Relaxed surfaces of InKNa2P2O8 (P-3)

Miller indices refer to the conventional cell with roughly a = 5.4 Å, c = 7.2 Å. A slab's termination, or an adsorbate's site, needn't be the most stable one. Unless it was free, the lattice is the bulk crystal's, which may come from another functional.

A (0001) slab (4 In, 4 K, 8 Na, 32 O and 8 P atoms), relaxed in r2SCAN+rVV10 with the first 26 atoms held:
56
Lattice="5.2451 0 0 0 9.0848 0 0 0 30.5668" pbc="T T F"
O 0.477 1.647 12.813
O 3.81 3.306 12.813
O 0.958 4.132 12.813
O 3.1 6.189 12.813
O 1.187 7.848 12.813
O 3.581 8.675 12.813
P 0 3.028 13.331
P 2.623 7.571 13.331
Na 2.623 1.514 13.546
Na 0 6.057 13.546
O 0 3.028 14.838
O 2.623 7.571 14.838
K 0 0 15.283
K 2.623 4.542 15.283
O 2.623 1.514 15.729
O 0 6.057 15.729
Na 0 3.028 17.021
Na 2.623 7.571 17.021
P 2.623 1.514 17.236
P 0 6.057 17.236
O 1.665 0.41 17.753
O 4.058 1.236 17.753
O 2.145 2.896 17.753
O 4.287 4.952 17.753
O 1.435 5.779 17.753
O 4.768 7.438 17.753
K 5.233 0.058 7.949
O 2.598 1.263 8.233
O 0.283 6.429 8.315
Na 2.477 7.319 9.483
P 2.645 1.436 9.739
Na 5.234 3.232 9.661
P 5.162 6.202 9.763
O 4.052 5.121 9.972
O 4.127 1.313 10.221
O 2.124 2.824 10.218
O 4.58 7.536 10.309
O 1.765 0.308 10.356
O 1.171 5.794 10.561
In 2.611 4.536 11.497
In -0.001 0.016 11.555
In 2.623 4.526 19.012
In 0.011 0.006 19.07
O 1.452 7.834 20.006
O 0.857 4.234 20.211
O 0.499 1.718 20.349
O 3.741 3.229 20.346
O 3.288 6.091 20.258
O 3.815 8.506 20.595
P 5.223 3.107 20.828
P 2.705 7.426 20.803
Na 2.633 1.311 20.906
Na 0.146 6.309 21.083
O 0.025 3.279 22.334
O 2.339 7.198 22.251
K 2.634 4.484 22.618

A (01-12) slab (4 In, 4 K, 8 Na, 32 O and 8 P atoms), relaxed in r2SCAN+rVV10 with the first 24 atoms held:
56
Lattice="5.2451 0 0 0 11.7828 0 0 0 27.4082" pbc="T T F"
O 0.958 4.635 11.531
P 0 5.815 11.835
Na 2.623 11.668 11.882
O 3.81 5.272 12.057
In 2.623 3.502 12.258
K 0 9.394 12.258
O 1.435 1.733 12.459
Na 2.623 7.12 12.633
P 0 1.189 12.681
O 4.287 2.37 12.985
O 0.477 6.551 13.114
O 2.623 10.278 13.565
O 0 0.229 13.843
O 2.145 3.956 14.294
O 3.581 8.137 14.423
P 2.623 9.318 14.727
Na 0 3.387 14.775
O 1.187 8.774 14.95
K 2.623 1.113 15.15
In 0 7.005 15.15
O 4.058 5.235 15.351
Na 0 10.622 15.526
P 2.623 4.691 15.573
O 1.665 5.872 15.877
O 2.147 3.291 8.161
O 4.036 1.549 8.51
O 2.339 8.301 8.639
Na 5.218 8.351 8.983
P 2.767 2.268 9.072
O 3.764 10.294 9.204
In 5.202 0.047 9.413
K 2.605 5.812 9.458
O 1.712 1.239 9.56
Na 0.225 3.281 9.588
P 2.582 9.385 9.679
O 1.261 10.234 9.845
O 3.308 3.038 10.329
O 0.023 6.747 10.632
O 2.9 8.814 11.055
O 4.756 0.432 11.415
O 3.112 10.075 15.993
O 4.967 1.693 16.353
O 2.6 3.76 16.776
O 4.56 7.469 17.079
O 1.362 0.272 17.564
P 0.041 1.122 17.729
Na 2.397 7.226 17.82
O 0.911 9.268 17.848
K 0.017 4.695 17.951
In 2.666 10.46 17.996
O 4.104 0.213 18.204
P 5.1 8.239 18.336
Na 2.65 2.156 18.426
O 0.284 2.206 18.769
O 3.831 8.958 18.898
O 0.476 7.216 19.247

A (0001) slab (6 In, 6 K, 12 Na, 48 O and 12 P atoms), relaxed in r2SCAN+rVV10 with the first 34 atoms held:
84
Lattice="5.2451 0 0 0 9.0848 0 0 0 38.0702" pbc="T T F"
O 0 3.028 14.838
O 2.623 7.571 14.838
K 0 0 15.283
K 2.623 4.542 15.283
O 2.623 1.514 15.729
O 0 6.057 15.729
Na 0 3.028 17.021
Na 2.623 7.571 17.021
P 2.623 1.514 17.236
P 0 6.057 17.236
O 1.665 0.41 17.753
O 4.058 1.236 17.753
O 2.145 2.896 17.753
O 4.287 4.952 17.753
O 1.435 5.779 17.753
O 4.768 7.438 17.753
In 0 0 19.035
In 2.623 4.542 19.035
O 0.477 1.647 20.317
O 3.81 3.306 20.317
O 0.958 4.132 20.317
O 3.1 6.189 20.317
O 1.187 7.848 20.317
O 3.581 8.675 20.317
P 0 3.028 20.834
P 2.623 7.571 20.834
Na 2.623 1.514 21.049
Na 0 6.057 21.049
O 0 3.028 22.342
O 2.623 7.571 22.342
K 0 0 22.787
K 2.623 4.542 22.787
O 2.623 1.514 23.232
O 0 6.057 23.232
K 0.085 0.15 8.004
O 2.692 1.285 8.283
O 0.528 6.457 8.454
Na 2.478 7.272 9.571
P 2.71 1.432 9.787
O 3.964 5.204 9.821
P 5.175 6.2 9.811
Na 0.005 3.277 10.107
O 4.18 1.293 10.301
O 2.196 2.814 10.301
O 4.603 7.538 10.348
O 1.804 0.307 10.374
O 0.988 5.62 10.785
In 2.724 4.581 11.471
In 0.056 9.081 11.601
O 4.28 3.468 12.514
O 3.212 6.227 12.782
O 1.236 7.79 12.793
O 0.615 1.556 12.924
O 3.609 8.737 12.874
O 1.46 3.913 13.046
P 2.673 7.588 13.334
P 0.249 2.992 13.353
Na 2.847 1.684 13.523
Na 0.123 5.931 13.483
Na 5.02 2.858 24.547
Na 2.5 7.696 24.587
P 2.373 1.551 24.717
P 5.195 6.039 24.736
O 1.163 0.629 25.024
O 2.007 2.987 25.146
O 4.258 4.89 25.196
O 1.386 5.837 25.277
O 4.656 7.401 25.288
O 3.587 1.075 25.556
In 2.567 4.546 26.469
In 5.144 9.046 26.6
O 1.635 8.007 27.285
O 0.819 4.236 27.696
O 3.265 6.09 27.723
O 0.427 1.728 27.769
O 3.688 3.25 27.77
Na 2.618 1.265 27.963
O 3.903 8.423 28.25
P 5.158 3.111 28.283
P 2.692 7.428 28.259
Na 0.145 6.355 28.499
O 2.094 7.17 29.616
O 5.176 3.258 29.787
K 2.537 4.393 30.066

A (01-12) slab (6 In, 6 K, 12 Na, 48 O and 12 P atoms), relaxed in r2SCAN+rVV10 with the first 30 atoms held:
84
Lattice="5.2451 0 0 0 11.7828 0 0 0 33.1935" pbc="T T F"
O 2.623 10.278 13.565
O 0 0.229 13.843
O 2.145 3.956 14.294
O 3.581 8.137 14.423
P 2.623 9.318 14.727
Na 0 3.387 14.775
O 1.187 8.774 14.95
K 2.623 1.113 15.15
In 0 7.005 15.15
O 4.058 5.235 15.351
Na 0 10.622 15.526
P 2.623 4.691 15.573
O 1.665 5.872 15.877
O 3.1 10.053 16.006
O 0 1.997 16.458
O 2.623 3.732 16.736
O 4.768 7.458 17.187
O 0.958 11.639 17.316
P 0 1.037 17.62
Na 2.623 6.89 17.667
O 3.81 0.494 17.842
K 0 4.615 18.043
In 2.623 10.507 18.043
O 1.435 8.737 18.244
Na 2.623 2.341 18.419
P 0 8.194 18.466
O 4.287 9.375 18.77
O 0.477 1.773 18.899
O 2.623 5.499 19.351
O 0 7.234 19.628
O 2.114 3.329 8.185
O 4.034 1.628 8.515
O 2.338 8.338 8.654
Na 5.211 8.393 9.033
O 3.708 10.426 8.993
P 2.753 2.313 9.089
In 5.174 0.106 9.411
K 2.587 5.798 9.385
O 1.718 1.257 9.567
Na 0.204 3.323 9.59
P 2.605 9.496 9.596
O 1.25 10.285 9.827
O 3.292 3.079 10.348
O 0.053 6.67 10.515
O 3.063 9.045 10.981
O 4.71 0.454 11.431
O 0.875 4.557 11.528
Na 2.506 11.569 11.694
P 5.231 5.808 11.773
O 3.76 5.385 12.039
In 2.626 3.538 12.278
K 5.237 9.538 12.417
O 1.403 1.749 12.455
Na 2.639 7.361 12.45
P 5.22 1.211 12.703
O 4.257 2.372 13.042
O 0.495 6.615 13.008
O 3.611 3.356 20.152
O 2.127 10.896 20.186
P 2.648 4.517 20.491
O 1.219 3.979 20.738
Na 5.229 10.15 20.743
K 2.631 7.973 20.777
In 5.241 2.191 20.915
O 4.108 0.344 21.155
P 2.636 11.703 21.42
Na 0.117 5.943 21.5
O 1.748 1.172 21.666
O 3.157 5.274 21.762
O 4.804 8.466 22.213
O 2.569 10.841 22.678
O 4.576 2.65 22.845
O 1.373 7.226 23.367
Na 2.419 2.405 23.603
O 0.904 4.472 23.627
P 0.018 8.015 23.597
In 2.694 5.622 23.782
K 0.035 11.713 23.809
P 5.114 3.416 24.104
O 4.16 7.085 24.201
Na 2.657 9.118 24.161
O 0.284 9.174 24.539
O 3.833 4.1 24.678
O 0.508 2.399 25.009
